Relaxed point defects in Sc4HfN4 (R-3m)

Each is one defect in a periodic cell, named by the atoms that it adds and removes. Nearby atoms may have rearranged, and its site needn't be the most stable one. Unless it was free, the lattice is the bulk crystal's, which may come from another functional.

One interstitial He atom (HeHf9N36Sc36, net moment 0.7 μB), relaxed in r2SCAN with the lattice free:
82
Lattice="-4.7998 -8.314 0.0057 -9.5995 0 0 0 7.3994 -13.1733" pbc="T T T"
Hf -9.607 1.86 -13.168
N -12.807 0.014 -11.916
N -9.607 0.013 -11.911
N -6.407 0.014 -11.916
N -11.208 2.785 -11.916
N -8.006 2.785 -11.916
N -4.807 2.786 -11.917
N -9.607 5.558 -11.923
N -6.405 5.557 -11.919
N -3.209 5.557 -11.919
Sc -12.805 -1.831 -10.569
Sc -9.607 -1.829 -10.556
Sc -6.409 -1.831 -10.569
Sc -11.205 0.939 -10.556
Sc -8.008 0.939 -10.556
Sc -4.807 0.938 -10.563
Sc -9.607 3.706 -10.569
Sc -6.409 3.709 -10.564
Sc -3.205 3.709 -10.564
N -4.807 -0.905 -9.259
N -8.004 4.634 -9.263
N -1.61 4.634 -9.263
N -11.207 -0.908 -9.239
N -8.007 -0.908 -9.239
N -9.607 1.863 -9.241
N -6.406 1.864 -9.242
N -3.208 1.864 -9.242
N -4.807 4.635 -9.242
Sc -11.213 -2.755 -8.066
Sc -8.001 -2.755 -8.066
Sc -4.807 -2.754 -8.12
Sc -9.607 0.017 -8.055
Sc -6.404 0.015 -8.066
Sc -3.21 0.015 -8.066
Sc -8.008 2.792 -8.066
Sc -4.807 2.787 -8.074
Sc -1.606 2.792 -8.066
He -4.807 -2.76 -6.2
Sc -12.77 -3.715 -5.081
Sc -9.607 -3.693 -5.116
Sc -6.444 -3.715 -5.081
Sc -11.214 -0.927 -5.12
Sc -7.999 -0.927 -5.12
Sc -4.807 -0.883 -5.083
Sc -6.408 1.847 -5.12
Sc -3.207 1.847 -5.12
Sc -9.607 1.856 -5.121
N -12.799 -5.543 -3.932
N -9.607 -5.542 -3.941
N -6.414 -5.543 -3.932
N -11.202 -2.776 -3.934
N -8.012 -2.776 -3.934
N -4.807 -2.771 -3.928
N -9.607 0.001 -3.949
N -6.405 0.008 -3.935
N -3.21 0.008 -3.935
Sc -11.201 -4.62 -2.611
Sc -8.013 -4.62 -2.611
Sc -4.807 -4.616 -2.618
Sc -9.607 -1.842 -2.625
Sc -6.406 -1.846 -2.62
Sc -3.208 -1.846 -2.62
Sc -8.009 0.924 -2.627
Sc -4.807 0.932 -2.615
Sc -1.605 0.924 -2.627
N -11.205 -6.462 -1.264
N -8.009 -6.462 -1.264
N -4.807 -6.462 -1.265
N -9.607 -3.695 -1.267
N -6.405 -3.692 -1.265
N -3.209 -3.692 -1.265
N -8.006 -0.921 -1.269
N -4.807 -0.922 -1.267
N -1.608 -0.921 -1.269
Hf -6.407 -5.54 -0.002
Hf -3.207 -5.54 -0.002
Hf -8.008 -2.767 -0.007
Hf -4.807 -2.767 -0.002
Hf -1.607 -2.767 -0.007
Hf -6.407 0.004 -0.007
Hf -3.207 0.004 -0.007
Hf -0.007 0.004 -0.014

One interstitial B atom (BHf9N36Sc36), relaxed in r2SCAN with the lattice free:
82
Lattice="4.8009 8.3152 -0.001 4.8009 -8.3152 0.001 0 7.3928 -13.188" pbc="T T T"
Hf 4.803 -0.917 -13.185
Hf 6.402 7.398 -13.186
N 4.805 2.777 -11.927
N 6.403 5.549 -11.926
N 3.202 5.553 -11.927
N 1.606 8.324 -11.925
N 4.799 8.324 -11.925
N 8.003 8.322 -11.926
N 3.202 11.09 -11.928
N 6.401 11.093 -11.928
N 4.802 13.865 -11.927
Sc 4.798 0.929 -10.574
Sc 3.202 3.704 -10.587
Sc 6.403 3.709 -10.575
Sc 1.597 6.474 -10.576
Sc 4.807 6.474 -10.576
Sc 8.003 6.476 -10.583
Sc 3.202 9.246 -10.574
Sc 6.407 9.244 -10.575
Sc 4.802 12.024 -10.576
N 4.827 -0.903 -9.288
N 3.202 1.875 -9.262
N 1.619 4.618 -9.263
N 4.785 4.618 -9.263
N 8.003 4.599 -9.288
N 6.378 7.412 -9.288
N 6.404 1.855 -9.239
N 3.202 7.401 -9.239
N 4.801 10.17 -9.24
Sc 4.77 -2.743 -8.063
Sc 3.202 -0.03 -8.061
Sc 6.388 0 -8.077
Sc 1.61 2.786 -8.089
Sc 4.794 2.786 -8.089
Sc 8.003 2.797 -8.08
Sc 3.202 5.543 -8.089
Sc 6.435 5.572 -8.064
Sc 4.817 8.315 -8.078
B 3.202 -1.842 -6.596
Sc 4.77 -0.941 -5.128
Sc 3.202 1.834 -5.113
Sc 6.411 1.845 -5.103
Sc 1.587 4.631 -5.115
Sc 4.817 4.631 -5.115
Sc 8.003 4.661 -5.132
Sc 3.202 7.403 -5.104
Sc 6.435 7.375 -5.129
Sc 4.794 10.161 -5.104
N 1.603 2.776 -3.954
N 4.801 2.776 -3.954
N 3.202 5.545 -3.954
N 4.827 -2.781 -3.904
N 3.202 0.032 -3.904
N 6.42 0.013 -3.93
N 8.003 2.756 -3.93
N 6.378 5.534 -3.905
N 4.785 8.328 -3.931
Sc 4.798 -4.613 -2.617
Sc 3.202 -1.845 -2.61
Sc 6.398 -1.842 -2.617
Sc 1.602 0.922 -2.617
Sc 4.802 0.922 -2.617
Sc 8.003 0.927 -2.606
Sc 3.202 3.7 -2.619
Sc 6.407 3.702 -2.618
Sc 4.807 6.473 -2.618
N 4.805 -6.462 -1.265
N 3.202 -3.691 -1.266
N 6.406 -3.693 -1.267
N 1.602 -0.918 -1.267
N 4.802 -0.918 -1.267
N 8.003 -0.922 -1.265
N 3.202 1.856 -1.266
N 6.401 1.854 -1.266
N 4.799 4.622 -1.268
Hf 3.202 -5.538 -0.002
Hf 1.601 -2.767 -0.007
Hf 4.803 -2.767 -0.007
Hf 8.003 -2.767 0
Hf 3.202 0.005 -0.004
Hf 1.602 2.777 -0.003
Hf 4.802 2.777 -0.003

One interstitial C atom (CHf9N36Sc36), relaxed in r2SCAN with the lattice free:
82
Lattice="4.7969 8.3102 -0.0016 4.7969 -8.3102 0.0016 0 7.3893 -13.1396" pbc="T T T"
N 4.8 2.772 -11.88
N 3.2 5.542 -11.882
N 6.398 5.541 -11.881
N 1.602 8.312 -11.881
N 4.797 8.312 -11.881
N 7.997 8.311 -11.881
N 3.2 11.081 -11.884
N 6.397 11.082 -11.882
N 4.799 13.851 -11.882
Sc 4.789 0.922 -10.526
Sc 3.2 3.695 -10.538
Sc 6.396 3.705 -10.528
Sc 1.593 6.46 -10.528
Sc 4.807 6.46 -10.528
Sc 7.997 6.468 -10.533
Sc 3.2 9.235 -10.544
Sc 6.408 9.232 -10.528
Sc 4.801 12.016 -10.529
N 4.815 -0.913 -9.226
N 3.2 1.862 -9.211
N 6.398 1.85 -9.204
N 1.612 4.613 -9.213
N 4.788 4.613 -9.213
N 7.997 4.6 -9.227
N 3.2 7.388 -9.207
N 6.382 7.397 -9.227
N 4.799 10.161 -9.206
Sc 6.397 0.002 -8.052
Sc 7.997 2.775 -8.054
Sc 4.8 8.312 -8.054
Sc 4.744 -2.734 -7.993
Sc 3.2 -0.061 -7.991
Sc 1.61 2.778 -8.047
Sc 4.789 2.778 -8.047
Sc 3.2 5.534 -8.049
Sc 6.453 5.576 -7.995
C 3.2 -1.847 -6.575
Sc 4.744 -0.96 -5.156
Sc 7.997 4.677 -5.159
Sc 6.453 7.35 -5.157
Sc 3.2 1.842 -5.097
Sc 6.407 1.838 -5.103
Sc 1.6 4.614 -5.099
Sc 4.8 4.614 -5.099
Sc 3.2 7.393 -5.103
Sc 4.789 10.149 -5.105
N 4.815 -2.781 -3.923
N 3.2 0.016 -3.924
N 6.409 0.003 -3.938
N 1.601 2.766 -3.946
N 4.799 2.766 -3.946
N 7.997 2.754 -3.94
N 3.2 5.538 -3.946
N 6.382 5.529 -3.925
N 4.788 8.314 -3.94
Sc 4.789 -4.616 -2.623
Sc 3.2 -1.852 -2.618
Sc 6.39 -1.844 -2.622
Sc 1.599 0.911 -2.623
Sc 4.801 0.911 -2.623
Sc 7.997 0.922 -2.613
Sc 3.2 3.691 -2.608
Sc 6.408 3.694 -2.624
Sc 4.807 6.467 -2.624
N 4.8 -6.465 -1.269
N 3.2 -3.694 -1.27
N 6.399 -3.696 -1.269
N 1.601 -0.925 -1.27
N 4.799 -0.925 -1.27
N 7.997 -0.926 -1.269
N 3.2 1.846 -1.268
N 6.397 1.845 -1.271
N 4.797 4.615 -1.271
Hf 3.2 -5.542 -0.005
Hf 4.799 -2.773 -0.01
Hf 0.002 0 -0.001
Hf 3.2 -0.002 -0.009
Hf 6.397 0 -0.001
Hf 1.599 2.769 -0.006
Hf 4.801 2.769 -0.006
Hf 3.2 5.539 -0.003
Hf 6.397 5.538 -0.012

One interstitial P atom (Hf9N36PSc36), relaxed in r2SCAN with the lattice free:
82
Lattice="-4.8071 -8.328 0.0029 -9.6141 0 0 0 7.4074 -13.2796" pbc="T T T"
N -12.818 -0.014 -12.033
N -9.615 -0.02 -12.032
N -6.407 -0.02 -12.032
N -11.22 2.76 -12.028
N -8.011 2.758 -12.031
N -4.801 2.76 -12.028
N -9.617 5.533 -12.034
N -6.405 5.533 -12.034
N -3.204 5.529 -12.029
Sc -12.818 -1.871 -10.677
Sc -9.613 -1.875 -10.676
Sc -6.408 -1.875 -10.676
Sc -11.219 0.91 -10.678
Sc -8.011 0.907 -10.686
Sc -4.802 0.91 -10.678
Sc -9.618 3.686 -10.679
Sc -6.404 3.686 -10.679
Sc -3.204 3.682 -10.661
N -11.244 -0.96 -9.372
N -8.011 -0.969 -9.387
N -4.778 -0.96 -9.372
N -9.636 1.844 -9.387
N -6.386 1.844 -9.387
N -8.011 4.64 -9.373
N -3.204 1.837 -9.327
N -4.801 4.607 -9.327
N -1.606 4.607 -9.327
Sc -11.225 -2.791 -8.172
Sc -8.011 -2.779 -8.162
Sc -4.797 -2.791 -8.172
Sc -9.639 -0.032 -8.236
Sc -6.383 -0.032 -8.236
Sc -3.204 -0.028 -8.174
Sc -8.011 2.786 -8.235
Sc -4.82 2.75 -8.165
Sc -1.588 2.75 -8.165
P -8.011 0.904 -6.652
Sc -12.818 -3.74 -5.139
Sc -9.604 -3.729 -5.129
Sc -6.417 -3.729 -5.129
Sc -8.011 -0.977 -5.069
Sc -11.202 -0.942 -5.139
Sc -4.82 -0.942 -5.139
Sc -9.639 1.841 -5.068
Sc -6.383 1.841 -5.068
Sc -3.204 1.837 -5.13
N -11.22 -2.798 -3.976
N -4.801 -2.798 -3.976
N -3.204 -0.028 -3.977
N -12.818 -5.55 -3.914
N -9.585 -5.56 -3.929
N -6.437 -5.56 -3.929
N -8.011 -2.832 -3.93
N -9.636 -0.036 -3.916
N -6.386 -0.036 -3.916
Sc -11.215 -4.644 -2.625
Sc -8.011 -4.649 -2.624
Sc -4.806 -4.644 -2.625
Sc -9.618 -1.877 -2.625
Sc -6.404 -1.877 -2.625
Sc -3.204 -1.874 -2.642
Sc -8.011 0.902 -2.617
Sc -4.802 0.899 -2.626
Sc -1.605 0.899 -2.626
N -11.214 -6.5 -1.269
N -8.011 -6.505 -1.268
N -4.808 -6.5 -1.269
N -9.617 -3.724 -1.269
N -6.405 -3.724 -1.269
N -3.204 -3.721 -1.275
N -4.801 -0.951 -1.276
N -1.606 -0.951 -1.276
N -8.011 -0.949 -1.273
Hf -12.818 -5.573 -0.013
Hf -9.614 -5.574 -0.008
Hf -6.407 -5.574 -0.008
Hf -11.218 -2.799 -0.012
Hf -8.011 -2.799 -0.012
Hf -4.804 -2.799 -0.012
Hf -9.614 -0.025 -0.016
Hf -6.407 -0.025 -0.016
Hf -3.204 -0.025 -0.011

One interstitial F atom (FHf9N36Sc36), relaxed in r2SCAN with the lattice free:
82
Lattice="4.7983 8.3118 -0.004 4.7983 -8.3118 0.004 0 7.3946 -13.123" pbc="T T T"
N 4.809 2.791 -11.866
N 3.21 5.563 -11.869
N 6.408 5.564 -11.869
N 1.609 8.332 -11.868
N 4.81 8.332 -11.868
N 8.008 8.332 -11.869
N 3.21 11.104 -11.868
N 6.408 11.103 -11.87
N 4.809 13.876 -11.873
Sc 4.81 0.946 -10.514
Sc 3.21 3.714 -10.509
Sc 6.408 3.713 -10.512
Sc 1.611 6.483 -10.515
Sc 4.808 6.483 -10.515
Sc 8.008 6.483 -10.515
Sc 3.21 9.257 -10.523
Sc 6.408 9.258 -10.518
Sc 4.81 12.025 -10.516
N 4.802 -0.906 -9.18
N 3.21 1.868 -9.194
N 6.409 1.867 -9.195
N 1.611 4.639 -9.197
N 4.808 4.639 -9.197
N 8.008 4.648 -9.186
N 3.21 7.41 -9.198
N 6.415 7.406 -9.184
N 4.809 10.179 -9.199
Sc 4.822 -2.76 -8.042
Sc 3.21 0.035 -8.045
Sc 6.416 0.025 -8.03
Sc 1.609 2.791 -8.025
Sc 4.81 2.791 -8.025
Sc 8.008 2.786 -8.028
Sc 3.21 5.563 -8.027
Sc 6.396 5.552 -8.046
Sc 4.802 8.337 -8.035
F 3.21 -1.83 -6.565
Sc 4.822 -0.9 -5.087
Sc 3.21 1.866 -5.105
Sc 6.407 1.861 -5.108
Sc 1.617 4.627 -5.103
Sc 4.802 4.627 -5.103
Sc 8.008 4.617 -5.088
Sc 3.21 7.401 -5.11
Sc 6.396 7.412 -5.091
Sc 4.81 10.173 -5.112
N 6.415 5.558 -3.953
N 4.802 -2.754 -3.949
N 3.21 0.004 -3.947
N 6.409 0.013 -3.937
N 1.611 2.785 -3.939
N 4.809 2.785 -3.939
N 8.008 2.784 -3.939
N 3.21 5.554 -3.939
N 4.808 8.325 -3.941
Sc 4.81 -4.606 -2.616
Sc 3.21 -1.831 -2.618
Sc 6.41 -1.831 -2.618
Sc 1.609 0.939 -2.621
Sc 4.81 0.939 -2.621
Sc 8.008 0.938 -2.625
Sc 3.21 3.707 -2.615
Sc 6.408 3.706 -2.62
Sc 4.808 6.481 -2.622
N 4.809 -6.451 -1.263
N 3.21 -3.68 -1.264
N 6.407 -3.68 -1.265
N 1.61 -0.912 -1.265
N 4.809 -0.912 -1.265
N 8.008 -0.911 -1.265
N 3.21 1.86 -1.269
N 6.408 1.861 -1.267
N 4.81 4.632 -1.269
Hf 3.21 -5.527 -0.003
Hf 1.61 -2.758 -0.003
Hf 4.809 -2.758 -0.003
Hf 0.011 0.015 -0.007
Hf 3.21 0.015 -0.008
Hf 6.408 0.015 -0.007
Hf 1.61 2.785 -0.007
Hf 4.809 2.785 -0.007
Hf 3.21 5.554 -0.007
